Relaxed point defects in As3In4Te2Rb (P-4m2)

Each is one defect in a periodic cell, named by the atoms that it adds and removes. Nearby atoms may have rearranged, and its site needn't be the most stable one. Unless it was free, the lattice is the bulk crystal's, which may come from another functional.

As in place of one Rb atom (As16In20Rb4Te10, charge +3, atomic moments summing to 0.6 μB), loosely relaxed in r2SCAN:
50
Lattice="-4.3651 -8.7302 0 -8.7302 4.3651 0 4.3651 0 -16.9591" pbc="T T T"
In -6.495 -4.362 -15.511
In -2.126 -4.356 -15.454
In -2.127 -0.097 -15.54
In 2.234 0.007 -15.458
In -6.487 0.128 -15.521
As -6.507 -2.1 -14.108
As -2.115 2.121 -14.107
As -2.102 -6.541 -13.94
As -2.119 -2.195 -13.923
As 2.25 -2.133 -13.908
In -4.36 -6.667 -12.587
In -4.391 -1.997 -12.596
In -8.592 -2.031 -12.535
In -4.203 2.117 -12.548
In 0.065 -2.212 -12.411
Te -4.996 -4.33 -10.894
Te -7.866 -4.317 -10.813
Te 0.268 0.017 -10.693
Te -4.426 0.053 -10.707
Te -0.209 -4.385 -10.645
Rb -2.241 -2.092 -8.776
Rb -2.658 -6.318 -8.491
Rb -6.543 1.977 -8.499
Rb -2.204 2.043 -8.292
As -8.112 -2.253 -7.665
Te -8.658 -4.402 -6.261
Te -4.385 -3.885 -6.267
Te -8.662 -0.078 -6.286
Te 0.002 -0.115 -6.331
Te -4.362 -0.422 -6.237
In -2.223 -4.382 -4.491
In -10.98 -4.341 -4.522
In -2.126 -0.08 -4.49
In -6.497 -4.33 -4.406
In -6.51 -0.069 -4.413
As -6.481 -6.587 -3.051
As -6.441 2.195 -3.066
As -10.906 -2.194 -3.022
As -2.072 -2.229 -2.988
As -6.523 -2.195 -2.905
In -4.333 -6.555 -1.482
In -8.739 -2.191 -1.477
In -4.271 -2.188 -1.499
In -8.606 2.185 -1.521
In -4.283 2.182 -1.515
As -13.051 -4.379 -0.013
As -8.667 -4.378 -0.008
As -4.324 -4.354 -0.009
As -8.679 0.007 -0.042
As -4.286 -0.006 -0.028

As in place of one Rb atom (As16In20Rb4Te10, charge -1, atomic moments summing to 0.5 μB), relaxed in r2SCAN:
50
Lattice="-4.3651 -8.7302 0 -8.7302 4.3651 0 4.3651 0 -16.9591" pbc="T T T"
As 0.026 -4.329 -16.927
As -4.317 0.016 -16.937
In 2.212 -0.023 -15.517
In -6.481 -4.338 -15.443
In -2.18 -4.149 -15.429
In -2.144 -0.108 -15.376
In -6.502 0.065 -15.442
As -2.346 -6.494 -14.153
As -2.171 2.191 -13.983
As -6.643 -2.143 -13.934
As 2.122 -2.138 -13.921
As -2.489 -2.142 -13.76
In -0.234 -6.38 -12.673
In -4.373 -6.585 -12.469
In -0.183 -2.171 -12.514
In -4.357 2.135 -12.535
In -5.448 -2.135 -11.598
Te 0.122 -4.344 -10.777
Te -8.914 -4.226 -10.812
Te -3.983 -4.469 -10.722
Te 0.192 -0.023 -10.705
Te -4.108 0.122 -10.631
As -6.872 -3.16 -9.611
Rb -2.139 -2.171 -8.469
Rb -6.357 -6.459 -8.401
Rb -1.992 -6.516 -8.351
Rb -6.467 1.962 -8.426
Te -8.699 -4.377 -6.272
Te -4.297 -4.308 -6.26
Te -4.275 -0.046 -6.263
Te 0.062 -0.015 -6.258
Te -8.682 -0.031 -6.235
In -10.842 -4.38 -4.495
In -6.5 -4.333 -4.544
In -2.139 -4.335 -4.498
In -6.47 -0.022 -4.528
In -2.125 0.028 -4.492
As -6.507 -6.51 -2.999
As -10.9 -2.167 -3.01
As -6.524 -2.181 -2.998
As -2.123 -2.159 -2.982
As -6.501 2.164 -3.004
In -4.336 -6.509 -1.482
In -4.328 -2.175 -1.516
In -8.73 -2.143 -1.514
In -8.669 2.186 -1.488
In -4.328 2.195 -1.488
As -13.03 -4.348 0.001
As -8.697 -4.321 -0.024
As -4.365 -0.006 -0.004

Rb in place of one Te atom (As15In20Rb6Te9, charge +1), loosely relaxed in r2SCAN:
50
Lattice="-4.3651 -8.7302 0 -8.7302 4.3651 0 4.3651 0 -16.9591" pbc="T T T"
As -8.722 -4.36 -16.889
In -6.387 -4.337 -15.559
In -6.543 0.014 -15.565
In 2.043 0.003 -15.549
In -2.185 -4.316 -15.438
In -2.166 -0.046 -15.438
As -6.477 -2.154 -14.069
As 2.127 -2.189 -14.066
As -2.064 2.204 -14.071
As -2.252 -6.554 -14.044
As -2.175 -2.18 -13.835
In -8.715 -2.772 -12.795
In -4.329 2.735 -12.831
In -4.35 -6.546 -12.437
In 0.082 -2.43 -12.412
In -4.432 -1.947 -12.417
Te -0.038 -4.85 -10.811
Te -4.292 0.492 -10.831
Te -4.774 -4.27 -10.689
Te 0.398 -0.096 -10.683
Rb -8.849 -4.437 -9.744
Rb -2.194 -2.196 -8.702
Rb -2.397 -6.331 -8.284
Rb -6.357 -1.97 -8.301
Rb -6.786 1.857 -8.335
Rb -1.965 1.969 -8.284
Te -8.732 -4.388 -6.329
Te 0.026 -0.125 -6.27
Te -4.319 0.046 -6.254
Te -4.368 -4.283 -6.238
Te -8.78 -0.097 -6.23
In -6.563 -4.378 -4.514
In -10.899 -4.345 -4.511
In -6.541 0.025 -4.519
In -2.144 -0.04 -4.485
In -2.203 -4.347 -4.446
As -6.549 -2.177 -3.07
As -6.52 -6.571 -3.035
As -10.933 -2.184 -2.997
As -2.148 -2.184 -2.959
As -6.543 2.209 -3.029
In -4.385 -2.207 -1.556
In -8.709 -2.143 -1.561
In -4.349 2.182 -1.564
In -4.38 -6.574 -1.471
In -8.682 2.216 -1.462
As -8.631 -4.341 -0.119
As -4.445 -0.015 -0.108
As -4.397 -4.358 -0.029
As -8.686 -0.001 -0.025

Rb in place of one Te atom (As15In20Rb6Te9, charge +3), relaxed in r2SCAN:
50
Lattice="-4.3651 -8.7302 0 -8.7302 4.3651 0 4.3651 0 -16.9591" pbc="T T T"
In -6.548 0.01 -15.662
In -6.573 -4.351 -15.518
In -2.236 -4.299 -15.504
In -2.128 -0.052 -15.494
In 2.209 -0.003 -15.528
As -2.283 -6.524 -14.004
As 2.102 -2.221 -14.027
As -6.469 -2.129 -14.027
As -2.093 2.174 -13.991
As -2.182 -2.177 -13.867
In -0.013 -5.833 -12.992
In -4.363 1.463 -12.992
In -4.377 -2.204 -12.369
In 0.012 -2.159 -12.367
In -4.363 -6.548 -12.344
Rb -8.696 -4.373 -10.985
Te -4.774 -4.359 -10.607
Te -0.058 -4.447 -10.625
Te 0.44 -0.005 -10.612
Te -4.283 0.085 -10.625
Rb -2.183 -2.208 -8.386
Rb -2.305 -6.428 -8.164
Rb -6.464 -2.067 -8.177
Rb -6.614 2.031 -8.182
Rb -2.04 2.025 -8.162
Te -8.727 -4.384 -6.393
Te -4.375 -4.331 -6.221
Te 0.01 -0.101 -6.217
Te -8.75 -0.044 -6.217
Te -4.333 -0.022 -6.22
In -10.865 -4.366 -4.536
In -6.585 -4.371 -4.531
In -2.195 -4.352 -4.468
In -6.539 0 -4.486
In -2.163 -0.027 -4.46
As -6.567 -6.547 -3.022
As -10.906 -2.194 -3.024
As -6.562 -2.198 -3.026
As -2.166 -2.195 -2.968
As -6.506 2.196 -3.021
In -4.374 -6.546 -1.568
In -8.732 -2.173 -1.544
In -4.378 -2.192 -1.548
In -8.683 2.194 -1.545
In -4.354 2.183 -1.504
As -4.362 -8.72 -0.037
As -4.424 -4.375 -0.047
As -8.755 -4.342 -0.022
As -8.665 0.009 -0.042
As -4.347 -0.023 -0.024

Rb in place of one Te atom (As15In20Rb6Te9, charge -1), relaxed in r2SCAN:
50
Lattice="-4.3651 -8.7302 0 -8.7302 4.3651 0 4.3651 0 -16.9591" pbc="T T T"
As -4.352 4.351 -16.926
In -6.441 -4.363 -15.506
In -2.166 -0.043 -15.481
In -6.527 0.067 -15.478
In -2.168 -4.379 -15.44
In 2.14 -0.017 -15.425
As -6.469 -2.143 -14.066
As -2.067 -6.553 -13.951
As -2.119 2.158 -14.047
As -2.131 -2.193 -13.91
As 2.313 -2.185 -13.912
In -4.305 -6.532 -12.559
In 0.111 -2.289 -12.453
In -4.374 -2.07 -12.463
In -8.543 -2.649 -12.433
In -4.143 2.665 -12.362
Te -0.123 -4.53 -10.747
Te -4.723 -4.354 -10.747
Te 0.162 0.02 -10.69
Te -4.347 0.159 -10.734
Rb -9.515 -4.309 -9.699
Rb -2.249 -2.138 -8.771
Rb -6.445 -2.031 -8.535
Rb -2.524 -6.111 -8.352
Rb -6.888 1.786 -8.392
Rb -2.126 2.046 -8.444
Te -8.718 -4.37 -6.359
Te 0.009 -0.051 -6.346
Te -4.376 0.02 -6.312
Te -4.435 -4.225 -6.243
Te -8.798 -0.113 -6.228
In -10.911 -4.373 -4.561
In -6.594 -4.378 -4.483
In -2.248 -4.361 -4.465
In -6.552 -0.024 -4.516
In -2.179 -0.032 -4.55
As -6.534 2.182 -3.061
As -6.529 -6.586 -3.049
As -10.946 -2.211 -3.035
As -6.555 -2.19 -3.02
As -2.161 -2.174 -3.012
In -4.371 -6.581 -1.474
In -8.748 -2.167 -1.531
In -4.36 -2.202 -1.519
In -8.691 2.205 -1.501
In -4.352 2.157 -1.541
As -8.669 -4.371 -0.092
As -4.354 -0.023 -0.052
As -4.353 -4.37 -0.023
As -8.714 0.007 -0.044

Rb in place of one Te atom (As15In20Rb6Te9, charge +2, atomic moments summing to 0.6 μB), relaxed in r2SCAN:
50
Lattice="-4.3651 -8.7302 0 -8.7302 4.3651 0 4.3651 0 -16.9591" pbc="T T T"
In -6.523 -0.072 -15.623
In -2.234 -4.381 -15.475
In -6.576 -4.35 -15.498
In -2.13 -0.074 -15.473
In 2.194 -0.004 -15.465
As 2.087 -2.261 -13.993
As -6.496 -2.172 -13.967
As -2.139 2.155 -13.975
As -2.234 -6.557 -13.921
As -2.155 -2.212 -13.864
In 0.002 -5.281 -13.167
In -4.391 1.442 -12.92
In -4.376 -6.564 -12.387
In -4.36 -2.254 -12.413
In 0.004 -2.192 -12.281
Rb -8.679 -4.03 -11.552
Te -4.77 -4.385 -10.626
Te -4.277 0 -10.608
Te 0.424 0.02 -10.6
Te -0.039 -4.417 -10.469
Rb -2.179 -2.208 -8.387
Rb -2.279 -6.432 -8.203
Rb -6.484 -2.1 -8.213
Rb -2.081 2.041 -8.229
Rb -6.573 2.063 -8.24
Te -8.726 -4.378 -6.346
Te -4.372 -4.357 -6.22
Te 0.006 -0.075 -6.225
Te -8.74 -0.029 -6.204
Te -4.343 -0.033 -6.222
In -10.879 -4.382 -4.517
In -6.573 -4.389 -4.509
In -2.192 -4.378 -4.462
In -6.54 -0.015 -4.471
In -2.167 -0.043 -4.463
As -6.569 -6.57 -3.011
As -10.909 -2.212 -3.007
As -6.555 -2.214 -3.011
As -2.169 -2.212 -2.967
As -6.515 2.18 -3.005
In -4.381 -6.568 -1.545
In -8.729 -2.194 -1.528
In -4.371 -2.214 -1.523
In -8.694 2.182 -1.524
In -4.359 2.163 -1.485
As -8.757 -4.363 -0.012
As -4.408 -4.4 -0.035
As -8.659 -0.008 -0.038
As -4.34 -0.041 -0.007
As -0.015 -0.01 -0.013

Rb in place of one As atom (As14In20Rb6Te10, charge +2), loosely relaxed in r2SCAN:
50
Lattice="-4.3651 -8.7302 0 -8.7302 4.3651 0 4.3651 0 -16.9591" pbc="T T T"
As -8.458 -4.245 -16.732
In -6.359 0.601 -15.95
In -2.096 -4.299 -15.588
In -2.077 -0.05 -15.535
In 2.283 0.064 -15.461
In -6.074 -4.192 -15.167
As -2.574 2.18 -14.204
As -2.582 -6.486 -14.063
As -2.184 -2.207 -14.017
As 2.045 -2.148 -13.94
Rb -7.893 -1.549 -13.642
In -4.55 -2.687 -12.931
In -4.901 -6.733 -12.697
In -0.144 -2.304 -12.397
In -4.542 2.076 -12.429
In -1.818 -6.628 -11.546
Te -4.53 -0.398 -11.085
Te -8.546 -4.26 -10.913
Te -4.281 -4.684 -10.829
Te 0.173 0.038 -10.784
Te -0.11 -4.447 -10.566
Rb -2.187 -2.153 -8.506
Rb -6.417 2.147 -8.508
Rb -6.475 -6.579 -8.428
Rb -6.494 -2.198 -8.416
Rb -2.101 -6.538 -7.953
Te -8.6 -4.423 -6.275
Te 0.051 -0.065 -6.305
Te -4.285 -0.002 -6.277
Te -8.641 0.058 -6.256
Te -4.266 -4.298 -6.239
In -10.822 -4.393 -4.579
In -6.439 -4.399 -4.496
In -2.071 -4.268 -4.476
In -6.468 0.005 -4.523
In -2.103 -0.002 -4.52
As -10.868 -2.187 -3.118
As -6.481 -2.188 -3.05
As -6.444 -6.571 -2.998
As -6.44 2.204 -3.038
As -2.047 -2.115 -2.922
In -8.712 -2.226 -1.649
In -4.319 -2.168 -1.567
In -4.247 -6.643 -1.54
In -4.28 2.142 -1.548
In -8.534 2.359 -1.456
As -8.543 -0.012 -0.182
As -8.62 -4.37 -0.107
As -4.26 -4.412 -0.091
As -4.246 -0.02 -0.031

Rb in place of one As atom (As14In20Rb6Te10, charge +4), loosely relaxed in r2SCAN:
50
Lattice="-4.3651 -8.7302 0 -8.7302 4.3651 0 4.3651 0 -16.9591" pbc="T T T"
In -6.531 -4.815 -16.046
In -6.49 0.52 -15.94
In -2.19 0.032 -15.578
In -2.154 -4.358 -15.465
In 2.15 -0.012 -15.473
As -2.108 -2.135 -14.051
As -2.497 2.21 -14.107
As -2.356 -6.541 -14.036
As 2.133 -2.182 -13.94
Rb -7.33 -2.123 -13.544
In -4.678 -6.56 -12.811
In -0.012 -2.206 -12.423
In -4.502 2.228 -12.381
In -3.649 -2.23 -12.028
In -1.65 -6.606 -11.51
Te -4.244 -4.598 -10.752
Te 0.195 0.186 -10.84
Te 0.045 -4.42 -10.688
Te -8.538 -4.278 -10.707
Te -4.345 -0.007 -10.644
Rb -6.502 2.199 -8.377
Rb -6.479 -6.597 -8.328
Rb -6.516 -2.184 -8.326
Rb -2.072 -2.221 -8.29
Rb -2.134 -6.57 -7.952
Te -8.672 -4.433 -6.289
Te -4.342 -4.34 -6.296
Te 0.019 -0.073 -6.265
Te -4.338 -0.024 -6.311
Te -8.661 0.009 -6.247
In -10.859 -4.416 -4.572
In -6.509 -4.35 -4.556
In -2.152 -4.319 -4.566
In -2.177 -0.001 -4.563
In -6.478 0.007 -4.537
As -6.506 -6.541 -3.092
As -10.911 -2.189 -3.143
As -6.531 -2.18 -3.064
As -2.213 -2.168 -3.047
As -6.477 2.184 -3.034
In -4.323 -6.534 -1.663
In -8.761 -2.186 -1.697
In -8.717 2.216 -1.681
In -4.394 -2.164 -1.57
In -4.276 2.153 -1.599
As -8.662 -0.012 -0.181
As -4.393 -4.395 -0.071
As -8.611 -4.331 -0.124
As -0.094 0.045 -0.119
As -4.351 0.004 -0.045

Rb in place of one As atom (As14In20Rb6Te10, charge -2), relaxed in r2SCAN:
50
Lattice="-4.3651 -8.7302 0 -8.7302 4.3651 0 4.3651 0 -16.9591" pbc="T T T"
As -4.566 0.036 -16.863
In -2.316 3.159 -16.3
In -2.115 -4.37 -15.535
In -2.259 0.139 -15.498
In 2.137 0.204 -15.409
In -6.751 -0.351 -15.104
As 2.434 -2.122 -14.178
As -1.99 -2.111 -14.045
As -2.083 -6.413 -13.839
Rb -5.328 -3.214 -13.79
As -2.158 2.211 -13.746
In 0.334 -2.062 -12.73
In -8.308 -1.924 -12.527
In -4.267 -6.51 -12.379
In -4.383 2.235 -12.34
In -2.726 -2.109 -11.472
Te -4.869 -0.216 -11.002
Te -0.324 -4.003 -10.741
Te -0.163 -0.052 -10.732
Te -8.95 -4.35 -10.576
Te -4.428 -4.341 -10.538
Rb -2.37 2.154 -8.654
Rb -2.283 -6.522 -8.537
Rb -6.703 -2.203 -8.533
Rb -6.655 2.164 -8.539
Rb -2.271 -2.172 -8.017
Te -4.493 -4.399 -6.292
Te -8.822 -4.348 -6.331
Te -8.804 -0.027 -6.29
Te -4.462 0.056 -6.311
Te -0.054 0.06 -6.3
In -10.963 -4.361 -4.512
In -2.288 -4.384 -4.53
In -6.673 -4.276 -4.527
In -6.626 0.078 -4.5
In -2.253 0.055 -4.541
As -6.607 -6.48 -3.083
As -2.273 -2.161 -3.087
As -10.94 -2.17 -3.026
As -6.623 -2.105 -3.026
As -6.633 2.227 -2.979
In -4.422 -6.446 -1.56
In -8.771 -2.077 -1.458
In -4.422 -2.128 -1.511
In -8.888 2.21 -1.461
In -4.37 2.229 -1.514
As -4.537 -8.591 -0.077
As -8.716 -4.297 -0.006
As -4.303 -4.297 -0.049
As -4.375 0.049 -0.005

Rb in place of one As atom (As14In20Rb6Te10, charge -4), relaxed in r2SCAN:
50
Lattice="-4.3651 -8.7302 0 -8.7302 4.3651 0 4.3651 0 -16.9591" pbc="T T T"
As -4.266 -4.371 -16.896
As -0.008 -0.049 -16.921
As 0.265 -4.434 -16.811
As -4.454 0.011 -16.841
In -2.246 2.637 -16.574
In -2.029 -4.368 -15.442
In 2.153 0.116 -15.383
In -2.203 -0.232 -15.312
In -6.449 -0.173 -14.801
Rb -6.827 -3.467 -14.699
As -1.991 -6.471 -13.825
As 2.226 -2.042 -13.829
As -2.197 2.045 -13.84
As -2.228 -2.305 -13.733
In -4.799 -1.778 -12.561
In -4.291 -6.431 -12.504
In 0.023 -2.059 -12.357
In -8.232 -1.65 -12.365
In -4.342 2.373 -12.293
Te -4.387 -4.217 -10.737
Te -8.72 -4.133 -10.597
Te -0.007 0.171 -10.618
Te -4.375 0.214 -10.479
Te -0.055 -4.04 -10.327
Rb -2.228 -6.396 -8.617
Rb -6.53 -6.348 -8.608
Rb -6.535 -2.076 -8.56
Rb -2.288 -2.004 -8.526
Rb -6.512 2.388 -8.497
Te -8.722 -4.251 -6.31
Te -4.398 -4.322 -6.312
Te -8.781 0.064 -6.312
Te -4.367 0.095 -6.338
Te 0.01 0.089 -6.311
In -6.56 0.013 -4.555
In -10.896 -4.357 -4.512
In -2.212 -4.446 -4.527
In -6.569 -4.314 -4.499
In -2.186 -0.004 -4.55
As -6.493 -6.541 -3.065
As -2.279 -2.23 -3.107
As -6.518 2.179 -3.052
As -10.868 -2.208 -2.966
As -6.534 -2.141 -3.007
In -8.841 2.059 -1.624
In -4.267 2.171 -1.503
In -4.357 -6.546 -1.443
In -4.352 -2.292 -1.402
In -8.663 -2.166 -1.398
As -0.196 -0.089 -0.131

Rb in place of one As atom (As14In20Rb6Te10, charge +1, atomic moments summing to 0.6 μB), relaxed in r2SCAN:
50
Lattice="-4.3651 -8.7302 0 -8.7302 4.3651 0 4.3651 0 -16.9591" pbc="T T T"
As -8.49 -4.261 -16.764
In -6.389 0.576 -15.923
In -2.113 -4.383 -15.549
In -2.068 -0.053 -15.542
In 2.272 0.068 -15.43
In -6.154 -4.149 -15.215
As -2.481 2.178 -14.218
As -2.171 -2.23 -14.062
As -2.446 -6.518 -13.956
As 2.037 -2.15 -13.93
Rb -7.849 -1.484 -13.415
In -4.555 -2.664 -12.998
In -4.802 -6.65 -12.683
In -4.484 2.058 -12.495
In -0.181 -2.274 -12.361
In -1.791 -6.72 -11.319
Te -4.566 -0.396 -11.153
Te -4.358 -4.531 -10.87
Te -8.436 -4.411 -10.906
Te 0.071 0.034 -10.781
Te -0.118 -4.309 -10.467
Rb -2.249 -2.127 -8.566
Rb -6.4 2.181 -8.619
Rb -6.47 -6.571 -8.49
Rb -6.516 -2.208 -8.513
Rb -2.128 -6.523 -7.918
Te -8.603 -4.425 -6.289
Te 0.044 -0.09 -6.306
Te -4.295 0.009 -6.309
Te -8.632 0.061 -6.271
Te -4.281 -4.283 -6.248
In -10.826 -4.408 -4.583
In -6.45 -4.393 -4.501
In -2.068 -4.277 -4.495
In -6.466 -0.003 -4.537
In -2.121 -0.008 -4.535
As -10.855 -2.194 -3.127
As -6.443 -6.576 -3.016
As -6.473 -2.187 -3.048
As -6.442 2.188 -3.04
As -2.052 -2.129 -2.94
In -4.243 -6.643 -1.552
In -8.7 -2.236 -1.635
In -4.308 -2.182 -1.554
In -4.274 2.145 -1.549
In -8.545 2.334 -1.46
As -8.564 -0.019 -0.167
As -8.628 -4.383 -0.101
As -4.279 -4.432 -0.083
As -4.236 -0.022 -0.04

Rb in place of one As atom (As14In20Rb6Te10, charge +3, atomic moments summing to 0.6 μB), loosely relaxed in r2SCAN:
50
Lattice="-4.3651 -8.7302 0 -8.7302 4.3651 0 4.3651 0 -16.9591" pbc="T T T"
In -6.595 -4.76 -16.011
In -6.55 0.474 -15.954
In -2.228 -0.028 -15.626
In -2.104 -4.36 -15.461
In 2.17 0.022 -15.491
As -2.293 2.152 -14.176
As -1.977 -2.139 -14.096
As -2.047 -6.546 -14.01
As 2.423 -2.197 -14.005
In -4.439 -6.441 -12.901
Rb -6.888 -1.881 -12.755
In 0.237 -2.007 -12.662
In -4.197 2.048 -12.385
In -2.972 -2.577 -11.738
In -1.658 -6.867 -11.368
Te -4.809 -4.423 -10.975
Te 0.129 0.215 -10.94
Te -0.485 -3.977 -10.75
Te -4.179 -0.201 -10.687
Te -8.62 -4.555 -10.594
Rb -6.607 2.177 -8.527
Rb -2.144 2.088 -8.367
Rb -6.596 -2.167 -8.346
Rb -2.231 -2.139 -8.1
Rb -2.281 -6.512 -7.995
Te -8.748 -4.415 -6.337
Te -4.433 -4.343 -6.283
Te -0.026 -0.053 -6.258
Te -8.717 0.015 -6.28
Te -4.429 0.044 -6.3
In -10.898 -4.435 -4.58
In -6.614 -4.342 -4.563
In -2.209 -4.339 -4.585
In -2.245 0.036 -4.569
In -6.562 0.02 -4.529
As -10.917 -2.204 -3.168
As -6.568 -6.521 -3.086
As -6.577 -2.175 -3.079
As -2.236 -2.165 -3.103
As -6.508 2.181 -3.019
In -4.341 -6.54 -1.712
In -8.784 -2.219 -1.675
In -8.762 2.201 -1.692
In -4.404 -2.15 -1.623
In -4.316 2.158 -1.545
As -4.418 -4.387 -0.16
As -8.714 -0.028 -0.207
As -0.116 0.042 -0.181
As -8.641 -4.329 -0.066
As -4.356 -0.027 -0.052

Rb in place of one As atom (As14In20Rb6Te10, charge -1, atomic moments summing to 0.5 μB), relaxed in r2SCAN:
50
Lattice="-4.3651 -8.7302 0 -8.7302 4.3651 0 4.3651 0 -16.9591" pbc="T T T"
As -4.525 0.05 -16.878
In -6.704 -5.316 -16.17
In -2.149 -4.401 -15.517
In -2.261 0.054 -15.472
In 2.117 0.159 -15.412
In -6.75 -0.384 -15.176
As 2.421 -2.169 -14.209
As -1.97 -2.162 -14.019
As -2.085 -6.448 -13.857
As -2.155 2.185 -13.823
Rb -5.317 -3.14 -13.676
In 0.361 -2.069 -12.723
In -8.337 -1.895 -12.519
In -4.253 -6.502 -12.4
In -4.389 2.24 -12.395
In -2.711 -2.117 -11.456
Te -4.8 -0.211 -10.973
Te -0.201 -0.05 -10.769
Te -0.337 -3.958 -10.725
Te -8.925 -4.363 -10.615
Te -4.403 -4.375 -10.526
Rb -2.383 2.152 -8.605
Rb -2.253 -6.577 -8.5
Rb -6.698 -2.205 -8.546
Rb -6.642 2.185 -8.512
Rb -2.276 -2.169 -7.977
Te -8.809 -4.366 -6.32
Te -4.489 -4.419 -6.284
Te -8.797 -0.018 -6.29
Te -4.471 0.058 -6.3
Te -0.055 0.06 -6.291
In -2.281 -4.367 -4.543
In -10.962 -4.34 -4.523
In -6.661 -4.291 -4.523
In -6.631 0.065 -4.503
In -2.258 0.058 -4.543
As -6.607 -6.492 -3.065
As -2.276 -2.157 -3.082
As -10.943 -2.153 -3.031
As -6.622 -2.116 -3.027
As -6.622 2.234 -3.005
In -4.409 -6.426 -1.565
In -8.774 -2.056 -1.483
In -4.429 -2.112 -1.518
In -8.86 2.175 -1.515
In -4.389 2.228 -1.532
As -4.36 -4.282 -0.056
As -0.195 0.104 -0.12
As -8.744 -4.292 -0.031
As -4.41 0.065 -0.003

Rb in place of one As atom (As14In20Rb6Te10, charge -3, atomic moments summing to 0.6 μB), relaxed in r2SCAN:
50
Lattice="-4.3651 -8.7302 0 -8.7302 4.3651 0 4.3651 0 -16.9591" pbc="T T T"
As -4.335 -4.354 -16.89
As 0.255 -4.443 -16.788
As -4.474 -0.026 -16.808
In -2.211 2.698 -16.456
In -2.076 -4.432 -15.517
In -2.142 -0.292 -15.468
In 2.166 -0.001 -15.408
In -6.461 -0.321 -14.753
Rb -6.801 -3.678 -14.127
As -2.153 -6.533 -13.912
As -2.077 -2.326 -13.845
As 2.216 -2.154 -13.838
As -2.25 1.856 -13.831
In -4.464 -1.647 -12.703
In 0.167 -5.752 -12.581
In -4.373 -6.45 -12.52
In 0.061 -2.007 -12.324
In -4.383 2.339 -12.289
Te -4.437 -4.104 -10.93
Te -8.689 -4 -10.821
Te 0.01 0.205 -10.584
Te -4.377 0.202 -10.46
Te -0.076 -4.006 -10.317
Rb -2.226 -6.372 -8.613
Rb -6.55 -6.265 -8.645
Rb -6.554 -2.058 -8.55
Rb -2.298 -1.98 -8.46
Rb -6.489 2.438 -8.493
Te -4.386 -4.294 -6.31
Te -8.715 -4.24 -6.299
Te -8.755 0.08 -6.303
Te -4.367 0.117 -6.305
Te -0.02 0.108 -6.318
In -10.924 -4.385 -4.533
In -2.19 -4.433 -4.528
In -6.552 -4.337 -4.493
In -6.555 -0.008 -4.525
In -2.187 -0.005 -4.52
As -2.216 -2.233 -3.071
As -6.49 -6.544 -3.028
As -10.89 -2.221 -3
As -6.538 -2.172 -2.979
As -6.551 2.172 -3.035
In -8.807 2.107 -1.512
In -4.3 2.198 -1.51
In -4.33 -6.545 -1.426
In -4.325 -2.319 -1.431
In -8.715 -2.165 -1.418
As -4.31 -0.064 -0.033
As -0.075 -0.04 -0.008

Rb in place of one In atom (As15In19Rb6Te10, charge -2), relaxed in r2SCAN:
50
Lattice="-4.3651 -8.7302 0 -8.7302 4.3651 0 4.3651 0 -16.9591" pbc="T T T"
In -2.215 -4.392 -15.55
In -6.512 -4.336 -15.555
In -6.457 -0.019 -15.477
In -2.174 0 -15.451
In 2.103 0.014 -15.467
As -2.332 -6.524 -14.107
As -6.405 -2.208 -14.106
As -2.02 -2.226 -14.021
As 2.178 -2.187 -13.953
As -2.346 2.227 -14.027
In -4.481 -6.501 -12.647
In -4.254 -2.231 -12.649
In 0.065 -2.219 -12.328
In -4.428 2.214 -12.341
Rb -8.735 -2.164 -12.024
Te -4.353 -4.365 -10.816
Te -4.397 -0.14 -10.816
Te 0.037 0.142 -10.812
Te -8.725 -4.863 -10.149
Te 0.021 -3.855 -10.118
Rb -2.18 -6.533 -8.599
Rb -6.547 -2.211 -8.609
Rb -2.336 -2.012 -8.474
Rb -2.035 2.007 -8.475
Rb -6.529 2.167 -8.113
Te -4.366 -4.372 -6.327
Te -8.698 -4.344 -6.261
Te -8.761 -0.053 -6.253
Te 0.014 -0.004 -6.264
Te -4.364 -0.036 -6.244
In -6.525 -4.37 -4.53
In -2.211 -4.364 -4.526
In -10.877 -4.339 -4.515
In -6.575 -0.024 -4.509
In -2.165 -0.018 -4.502
As -6.533 2.187 -3.058
As -6.514 -6.556 -3.043
As -10.94 -2.167 -3.028
As -6.54 -2.204 -3.032
As -2.177 -2.195 -3.018
In -8.743 -2.161 -1.556
In -4.341 2.156 -1.563
In -4.367 -6.552 -1.485
In -4.368 -2.211 -1.52
In -8.698 2.21 -1.534
As -8.73 -4.369 -0.144
As -8.679 0.02 -0.077
As -4.395 -0.021 -0.075
As -4.326 -4.369 -0.018
As -0.039 -0.006 -0.021

Rb in place of one In atom (As15In19Rb6Te10, charge -1, atomic moments summing to 0.6 μB), relaxed in r2SCAN:
50
Lattice="-4.3651 -8.7302 0 -8.7302 4.3651 0 4.3651 0 -16.9591" pbc="T T T"
In -2.22 -4.393 -15.567
In -6.511 -4.336 -15.57
In -6.464 -0.022 -15.497
In -2.177 -0.001 -15.469
In 2.107 0.017 -15.491
As -2.339 -6.525 -14.12
As -6.406 -2.208 -14.116
As -2.037 -2.226 -14.026
As 2.175 -2.187 -13.974
As -2.331 2.227 -14.032
In -4.472 -6.498 -12.641
In -4.267 -2.236 -12.644
In 0.058 -2.211 -12.363
In -4.427 2.206 -12.377
Rb -8.744 -2.153 -12.042
Te -4.346 -4.364 -10.801
Te -4.36 -0.134 -10.818
Te 0.018 0.137 -10.812
Te -8.744 -4.867 -10.188
Te 0.055 -3.841 -10.147
Rb -2.18 -6.538 -8.534
Rb -6.54 -2.208 -8.545
Rb -2.308 -2.042 -8.41
Rb -2.055 2.021 -8.401
Rb -6.513 2.171 -8.075
Te -4.367 -4.378 -6.323
Te -8.699 -4.336 -6.254
Te -8.763 -0.055 -6.25
Te 0.009 -0.009 -6.263
Te -4.362 -0.039 -6.241
In -6.524 -4.37 -4.526
In -2.213 -4.364 -4.523
In -10.884 -4.339 -4.513
In -6.572 -0.024 -4.508
In -2.165 -0.019 -4.498
As -6.535 2.187 -3.059
As -6.517 -6.557 -3.041
As -10.938 -2.166 -3.027
As -6.541 -2.203 -3.033
As -2.177 -2.196 -3.016
In -8.742 -2.159 -1.562
In -4.345 2.154 -1.571
In -4.367 -6.55 -1.495
In -4.369 -2.212 -1.529
In -8.7 2.211 -1.542
As -8.732 -4.37 -0.15
As -8.682 0.024 -0.08
As -4.398 -0.025 -0.077
As -4.332 -4.369 -0.021
As -0.035 -0.002 -0.026
